Relaxed surfaces of Th6Sr6MgF30 (R-3)

Miller indices refer to the conventional cell with roughly a = 15.1 Å, c = 10.0 Å. A slab's termination, or an adsorbate's site, needn't be the most stable one. Unless it was free, the lattice is the bulk crystal's, which may come from another functional.

A (3-2-12) slab (90 F, 3 Mg, 18 Sr and 18 Th atoms), relaxed in r2SCAN+rVV10 with the first 57 atoms held:
129
Lattice="10.9098 0 0 -4.741 16.8928 0 0 0 28.0626" pbc="T T F"
F 8.374 1.676 11.817
F 3.044 3.514 11.829
Sr 9.4 4.583 11.817
F 4.548 5.929 11.842
F 2.31 14.225 11.822
F 0.402 7.513 12.195
Sr 5.358 10.539 12.211
F 0.312 2.795 12.366
Sr 1.524 16.662 12.35
F 7.075 4.379 12.719
Sr 2.223 5.725 12.745
F 8.58 6.794 12.733
F 3.25 8.632 12.745
F 4.573 12.976 12.74
Th -1.711 11.662 12.916
F 4.338 15.538 12.919
F 5.641 2.068 13.03
F 0.081 13.382 13.01
Th 10.147 0.787 13.315
F -0.805 16.255 13.25
Sr 6.231 6.682 13.51
F -2.383 13.909 13.565
F -3.686 16.101 13.619
F -0.152 5.453 13.709
F -2.537 9.524 13.714
F 6.877 11.667 13.824
Th 2.301 12.836 13.82
F 9.219 3.048 13.925
Mg 0.714 10.308 14.031
F 7.859 0.675 14.137
Th -0.873 7.78 14.242
F 5.461 8.949 14.238
F 3.964 11.092 14.348
F 5.113 4.515 14.444
F 1.58 15.163 14.353
F 3.81 6.707 14.497
Sr 6.107 13.934 14.552
Th 6.931 2.937 14.748
F 2.233 4.361 14.812
F 0.528 1.655 15.033
F 7.999 5.078 15.143
F 1.347 7.234 15.052
Th 3.139 8.954 15.146
F 7.765 7.64 15.323
F -1.822 11.984 15.318
F 3.757 13.822 15.33
Sr -0.795 14.891 15.318
F 5.262 16.237 15.344
F 5.856 0.928 15.696
Sr -0.097 3.954 15.712
Sr 6.979 10.077 15.852
F 1.026 13.103 15.868
F 3.125 0.21 16.234
F 8.704 2.047 16.246
F -0.882 6.391 16.241
F -3.12 14.687 16.22
Sr 2.937 16.033 16.246
F 7.031 0.934 7.918
F 4.749 8.771 8.15
F 0.369 14.776 8.295
Sr 3.901 11.155 8.636
Sr 4.794 0.142 8.685
Mg -4.386 16.462 8.997
F 4.039 5.277 9.247
F 1.676 10.838 9.237
F 3.165 13.409 9.241
F 3.654 2.393 9.405
Th 8.581 1.356 9.496
F 2.448 0.057 9.683
F -0.758 3.09 9.942
Th 4.691 7.277 9.889
F 7.649 3.439 9.955
F 6.499 6.026 10.007
Sr 0.738 13.301 10.057
F 5.282 12.182 10.225
F 6.053 1.29 10.39
Th 1.547 2.488 10.401
F 3.878 9.595 10.425
F 3.031 16.214 10.411
F 2.496 7.36 10.554
F 0.932 4.751 10.845
Th 4.684 14.438 10.767
F -0.133 15.698 10.77
Sr 5.379 3.638 10.898
F -0.27 11.184 10.937
F -1.64 13.452 11.017
Th 1.423 9.56 11.37
F 7.694 10.88 11.443
F 5.942 8.242 11.518
F 2.625 11.613 11.594
Th -2.408 15.539 11.675
F 2.141 0.996 12.039
F 6.639 14.083 11.999
F 4.028 2.728 16.023
F 5.698 6.533 16.064
Th 3.835 5.077 16.387
F -1.197 9.003 16.468
F 6.395 12.374 16.544
F 4.643 9.736 16.619
Th 0.005 11.056 16.692
F 3.067 7.164 17.046
F 1.697 9.432 17.126
Sr 0.79 0.085 17.164
F 0.495 15.865 17.217
F 1.561 4.918 17.293
Th 7.654 6.178 17.296
F -1.069 13.256 17.508
F -2.45 11.021 17.638
Th 4.622 1.235 17.662
F 0.115 2.433 17.673
F 9.306 4.402 17.652
F 7.056 8.434 17.837
Sr 0.689 7.315 18.006
F 9.429 0.284 18.107
F 6.927 0.633 18.121
F 5.839 14.59 18.056
Th -3.263 13.339 18.174
F 3.721 3.667 18.379
Th 8.497 2.367 18.567
F 2.515 1.331 18.658
F -1.737 7.207 18.821
F -0.248 9.778 18.825
F -2.611 15.339 18.816
Mg 5.814 4.154 19.066
Sr 1.374 3.581 19.377
Sr -2.473 9.461 19.427
F 1.058 5.84 19.768
F -3.321 11.845 19.913
F 10.047 2.79 20.144
